Relaxed structures: Cmcm ScSi(001) on Imm2 Cu2GeTe3(010)

8 cells of ScSi(001) on 6 of Cu2GeTe3(010), with [1-10] along [20-1]; the film is strained by −1.1% and −3.0% in the plane and +1.5% along its normal. The learned potential PET-MAD placed the film on the substrate, for up to three pairs of terminations. DFT then relaxed up to 6 Å on each side of the interface, with the rest of the substrate held and the rest of the film rigid, and the same atoms of each slab alone.

The strained slab of Cmcm ScSi(001) alone (56 Sc and 56 Si atoms), relaxed in r2SCAN+rVV10:
112
Lattice="8.5597 5.8861 0 -8.5597 11.7723 0 0 0 25.6" pbc="T T F"
Si 2.072 5.635 7.135
Si -1.138 7.843 7.135
Si 6.352 8.578 7.135
Si -4.348 10.05 7.135
Si 3.142 10.786 7.135
Si -7.558 12.257 7.135
Si -0.068 12.993 7.135
Si -3.278 15.2 7.135
Sc 0.502 3.213 7.247
Sc -2.708 5.42 7.247
Sc 4.781 6.156 7.247
Sc 1.572 8.364 7.247
Sc -1.638 10.571 7.247
Sc -4.848 12.778 7.246
Sc 2.641 13.514 7.247
Sc -0.568 15.721 7.246
Si 1.769 1.613 9.054
Si -1.441 3.821 9.054
Sc 3.272 3.92 9.054
Si 6.049 4.556 9.054
Sc 0.062 6.128 9.054
Si 2.839 6.764 9.054
Sc 7.552 6.863 9.054
Sc -3.148 8.335 9.054
Si -0.371 8.971 9.054
Sc 4.342 9.071 9.054
Sc -6.358 10.542 9.054
Si -3.58 11.178 9.054
Sc 1.132 11.278 9.054
Si 3.909 11.914 9.054
Sc -2.078 13.485 9.054
Si 0.699 14.121 9.054
Sc 0.5 3.216 10.934
Sc -2.71 5.423 10.934
Si 1.972 5.482 10.944
Sc 4.78 6.159 10.934
Si -1.238 7.689 10.944
Sc 1.57 8.366 10.934
Si 6.252 8.425 10.944
Si -4.447 9.896 10.944
Sc -1.64 10.573 10.934
Si 3.042 10.632 10.944
Si -7.657 12.104 10.944
Sc -4.85 12.78 10.934
Si -0.168 12.839 10.944
Sc 2.64 13.516 10.934
Si -3.377 15.047 10.944
Sc -0.57 15.724 10.934
Si 1.783 1.622 12.802
Si -1.427 3.83 12.802
Sc 3.256 3.905 12.802
Si 6.063 4.565 12.802
Sc 0.046 6.112 12.802
Si 2.853 6.773 12.802
Sc 7.536 6.848 12.802
Sc -3.164 8.319 12.802
Si -0.357 8.98 12.802
Sc 4.326 9.055 12.802
Sc -6.374 10.527 12.802
Si -3.567 11.187 12.802
Sc 1.116 11.263 12.802
Si 3.923 11.923 12.802
Sc -2.094 13.47 12.802
Si 0.713 14.13 12.802
Sc 0.513 3.23 14.636
Sc -2.697 5.437 14.636
Si 1.987 5.504 14.635
Sc 4.793 6.173 14.636
Si -1.223 7.712 14.635
Sc 1.583 8.38 14.636
Si 6.267 8.447 14.635
Si -4.433 9.919 14.635
Sc -1.627 10.588 14.636
Si 3.057 10.655 14.635
Si -7.643 12.126 14.635
Sc -4.837 12.795 14.636
Si -0.153 12.862 14.635
Sc 2.653 13.531 14.636
Si -3.363 15.069 14.635
Sc -0.557 15.738 14.636
Si 1.78 1.625 16.495
Si -1.43 3.833 16.495
Sc 3.265 3.913 16.508
Si 6.059 4.568 16.495
Sc 0.055 6.121 16.508
Si 2.85 6.776 16.495
Sc 7.545 6.857 16.508
Sc -3.155 8.328 16.508
Si -0.36 8.983 16.495
Sc 4.335 9.064 16.508
Sc -6.364 10.535 16.508
Si -3.57 11.19 16.495
Sc 1.125 11.271 16.508
Si 3.92 11.926 16.495
Sc -2.084 13.478 16.508
Si 0.71 14.133 16.495
Sc 0.5 3.21 18.313
Sc -2.71 5.417 18.313
Sc 4.779 6.153 18.313
Sc 1.57 8.36 18.313
Sc -1.64 10.567 18.313
Sc -4.85 12.775 18.313
Sc 2.64 13.51 18.313
Sc -0.57 15.718 18.313
Si 2.074 5.636 18.413
Si -1.135 7.843 18.413
Si 6.354 8.579 18.413
Si -4.345 10.05 18.413
Si 3.144 10.786 18.413
Si -7.555 12.258 18.413
Si -0.066 12.993 18.413
Si -3.276 15.201 18.413
